Relaxed point defects in TeSe (P1)

Each is one defect in a periodic cell, named by the atoms that it adds and removes. Nearby atoms may have rearranged, and its site needn't be the most stable one. Unless it was free, the lattice is the bulk crystal's, which may come from another functional.

One Se vacancy (Se23Te24), relaxed in r2SCAN+rVV10:
47
Lattice="10.8462 -3.7906 0.0062 -1.976 -11.4612 0.0257 1.9919 3.6527 -10.9935" pbc="T T T"
Te 4.299 -0.062 -10.974
Te 6.36 -4.174 -10.941
Se 7.022 -6.957 -9.155
Se 11.349 -6.865 -9.158
Se 9.132 -3.11 -9.186
Se 6.918 0.77 -9.164
Se 9.228 -10.693 -9.132
Se 2.694 -6.914 -9.123
Se 4.784 -3.245 -9.098
Se 2.58 0.765 -9.146
Te 6.997 -8.838 -7.283
Te 0.523 -4.952 -7.301
Te 9.073 -4.995 -7.348
Te 2.579 -1.154 -7.332
Te 6.869 -1.145 -7.332
Te 11.201 -1.134 -7.317
Te 2.726 -8.755 -7.204
Te 4.73 -5.194 -7.135
Te 6.649 -11.49 -5.363
Te 0.143 -7.756 -5.353
Te 6.557 -3.956 -5.351
Te 10.862 -3.928 -5.385
Te 4.35 -0.09 -5.385
Te 8.713 -7.716 -5.334
Te 2.271 -3.868 -5.343
Te 4.147 -7.585 -5.093
Se 0.663 -10.64 -3.508
Se 9.309 -10.592 -3.502
Se 4.978 -10.48 -3.548
Se 7.043 -6.817 -3.467
Se 9.194 -2.957 -3.533
Se 0.601 -2.873 -3.5
Se 4.893 -2.926 -3.527
Se 5.086 -12.255 -1.862
Se 0.724 -4.612 -1.856
Se 9.213 -4.65 -1.852
Se 2.673 -0.898 -1.878
Se 9.361 -12.3 -1.814
Se 7.157 -8.535 -1.814
Se 4.901 -4.616 -1.85
Se 2.774 -9.106 -1.441
Te -1.935 -11.45 0.007
Te 2.434 -11.488 0.008
Te 6.75 -11.434 -0.037
Te 0.185 -7.661 0.009
Te 8.831 -7.621 -0.024
Te 6.589 -3.797 -0.044

One Se vacancy (Se23Te24, charge +2), relaxed in r2SCAN+rVV10:
47
Lattice="10.8462 -3.7906 0.0062 -1.976 -11.4612 0.0257 1.9919 3.6527 -10.9935" pbc="T T T"
Te 8.663 -7.814 -10.952
Te 6.345 -4.168 -10.956
Te 10.803 -3.968 -10.976
Te 2.053 -3.982 -10.924
Se 2.688 -6.879 -9.186
Se 4.752 -3.052 -9.162
Se 9.12 -3.062 -9.162
Se 6.965 0.737 -9.191
Se 2.554 0.788 -9.155
Se 9.174 -10.739 -9.091
Se 6.948 -6.881 -9.122
Se 11.253 -6.831 -9.112
Te 2.781 -8.794 -7.375
Te 0.462 -4.944 -7.285
Te 4.772 -4.907 -7.319
Te 9.064 -4.93 -7.319
Te 2.564 -1.115 -7.339
Te 6.879 -1.142 -7.314
Te 11.199 -1.144 -7.269
Te 7.034 -8.805 -7.225
Te 4.787 -7.859 -5.659
Te 2.296 -3.943 -5.351
Te 6.567 -3.871 -5.361
Te 10.855 -3.9 -5.351
Te 4.343 -0.047 -5.4
Te 6.664 -11.563 -5.302
Te 0.05 -7.7 -5.276
Te 8.889 -7.668 -5.195
Se 0.618 -10.611 -3.512
Se 4.98 -10.626 -3.47
Se 0.575 -2.971 -3.503
Se 9.177 -2.957 -3.499
Se 4.858 -2.894 -3.537
Se 9.256 -10.584 -3.441
Se 7.128 -6.828 -3.437
Se 4.872 -4.595 -1.882
Se 2.6 -0.874 -1.922
Se 5.037 -12.354 -1.801
Se 9.258 -12.304 -1.753
Se 7.146 -8.54 -1.771
Se 0.701 -4.667 -1.82
Se 9.218 -4.655 -1.802
Se 2.712 -9.17 -1.364
Te 6.603 -3.844 -0.083
Te 2.416 -11.465 -0.03
Te -1.961 -11.407 0.014
Te 2.299 -3.701 -0.003

One Se vacancy (Se23Te24, charge -2), relaxed in r2SCAN+rVV10:
47
Lattice="10.8462 -3.7906 0.0062 -1.976 -11.4612 0.0257 1.9919 3.6527 -10.9935" pbc="T T T"
Te 0.112 -7.845 -10.939
Te 4.435 -7.793 -10.938
Te 8.737 -7.73 -10.932
Te 6.574 -3.96 -10.906
Te 2.214 -3.947 -10.926
Te 10.999 -3.904 -10.907
Se 9.232 -10.715 -9.157
Se 6.983 0.795 -9.15
Se 2.681 -6.936 -9.092
Se 6.984 -6.886 -9.105
Se 11.357 -6.858 -9.059
Se 4.819 -3.09 -9.086
Se 9.165 -3.057 -9.125
Se 2.599 0.755 -9.127
Te 2.563 -8.825 -7.289
Te 6.923 -8.802 -7.318
Te 9.106 -4.93 -7.269
Te 2.6 -1.075 -7.315
Te 11.132 -1.057 -7.317
Te 6.89 -0.991 -7.33
Te 0.504 -4.959 -7.24
Te 4.778 -4.97 -7.248
Te 4.387 -0.035 -5.355
Te 6.731 -11.466 -5.309
Te 4.412 -7.792 -5.322
Te 0.158 -7.745 -5.33
Te 8.749 -7.701 -5.338
Te 2.287 -3.916 -5.278
Te 6.559 -3.922 -5.267
Te 10.904 -3.919 -5.286
Se 2.661 -6.895 -3.471
Se 0.639 -10.646 -3.423
Se 5.007 -10.547 -3.42
Se 9.317 -10.517 -3.423
Se 7.033 -6.78 -3.427
Se 0.595 -3.026 -3.417
Se 4.974 -2.969 -3.415
Se 9.188 -3.036 -3.424
Se 5.084 -12.258 -1.757
Se 9.36 -12.208 -1.751
Se 2.783 -8.508 -1.769
Se 2.768 -0.898 -1.792
Se 7.206 -8.436 -1.719
Se 0.778 -4.663 -1.718
Se 9.239 -4.715 -1.727
Te 5.056 -4.884 -1.586
Te 2.819 -3.85 -0.043

One Se vacancy (Se23Te24, charge -1, atomic moments summing to 0.6 μB), relaxed in r2SCAN+rVV10:
47
Lattice="10.8462 -3.7906 0.0062 -1.976 -11.4612 0.0257 1.9919 3.6527 -10.9935" pbc="T T T"
Te 0.115 -7.823 -10.945
Te 4.452 -7.774 -10.949
Te 8.739 -7.759 -10.95
Te 2.191 -3.955 -10.933
Te 6.549 -3.993 -10.902
Te 10.956 -3.917 -10.93
Te 4.6 -0.132 -10.947
Se 6.949 0.66 -9.235
Se 9.242 -10.724 -9.147
Se 2.719 -6.911 -9.094
Se 7.014 -6.902 -9.105
Se 11.336 -6.876 -9.082
Se 4.819 -3.102 -9.089
Se 9.167 -3.041 -9.13
Se 2.609 0.762 -9.1
Te 2.643 -8.778 -7.271
Te 6.948 -8.823 -7.324
Te 0.475 -4.982 -7.257
Te 9.101 -4.909 -7.272
Te 2.59 -1.09 -7.291
Te 11.168 -1.072 -7.309
Te 6.884 -1.044 -7.333
Te 4.803 -4.982 -7.248
Te 6.72 -11.493 -5.311
Te 4.488 -7.772 -5.311
Te 0.132 -7.711 -5.313
Te 8.76 -7.719 -5.341
Te 2.247 -3.943 -5.292
Te 6.602 -3.942 -5.293
Te 10.881 -3.9 -5.272
Te 4.381 -0.052 -5.34
Se 4.895 -3.039 -3.455
Se 0.677 -10.619 -3.423
Se 5.022 -10.561 -3.431
Se 9.298 -10.53 -3.43
Se 2.828 -6.796 -3.425
Se 7.087 -6.781 -3.43
Se 0.571 -3.015 -3.432
Se 9.183 -3.007 -3.412
Se 5.074 -12.271 -1.766
Se 9.36 -12.236 -1.76
Se 2.849 -8.491 -1.757
Se 2.768 -0.869 -1.787
Se 7.208 -8.465 -1.733
Se 0.709 -4.664 -1.736
Se 9.231 -4.693 -1.722
Te 5.035 -4.729 -1.523

One Se vacancy (Se23Te24, charge +1, atomic moments summing to 0.6 μB), relaxed in r2SCAN+rVV10:
47
Lattice="10.8462 -3.7906 0.0062 -1.976 -11.4612 0.0257 1.9919 3.6527 -10.9935" pbc="T T T"
Te 6.355 -4.198 -10.954
Te 4.306 -0.046 -10.98
Se 2.694 -6.895 -9.163
Se 9.131 -3.099 -9.188
Se 2.558 0.768 -9.16
Se 6.947 0.778 -9.163
Se 9.215 -10.706 -9.118
Se 7.003 -6.948 -9.127
Se 11.316 -6.856 -9.145
Se 4.779 -3.158 -9.147
Te 2.724 -8.751 -7.281
Te 0.509 -4.958 -7.301
Te 9.074 -4.977 -7.347
Te 2.574 -1.138 -7.344
Te 6.872 -1.147 -7.331
Te 11.202 -1.145 -7.312
Te 7.017 -8.832 -7.243
Te 4.765 -5.062 -7.247
Te 2.298 -3.913 -5.352
Te 6.574 -3.915 -5.371
Te 10.862 -3.923 -5.385
Te 4.347 -0.079 -5.402
Te 6.655 -11.539 -5.345
Te 0.086 -7.729 -5.316
Te 4.402 -7.658 -5.336
Te 8.792 -7.712 -5.306
Se 0.641 -10.646 -3.519
Se 4.979 -10.591 -3.506
Se 9.269 -10.595 -3.477
Se 7.073 -6.845 -3.478
Se 9.193 -2.958 -3.53
Se 0.615 -2.905 -3.509
Se 4.894 -2.903 -3.542
Se 4.909 -4.59 -1.864
Se 2.643 -0.908 -1.907
Se 5.068 -12.331 -1.824
Se 9.304 -12.317 -1.794
Se 7.153 -8.555 -1.817
Se 9.211 -4.658 -1.844
Se 0.728 -4.618 -1.843
Se 2.746 -9.189 -1.388
Te 2.435 -11.495 -0.006
Te 6.727 -11.458 -0.002
Te -1.951 -11.447 0.005
Te 0.123 -7.652 0.018
Te 8.822 -7.631 -0.025
Te 6.613 -3.812 -0.049
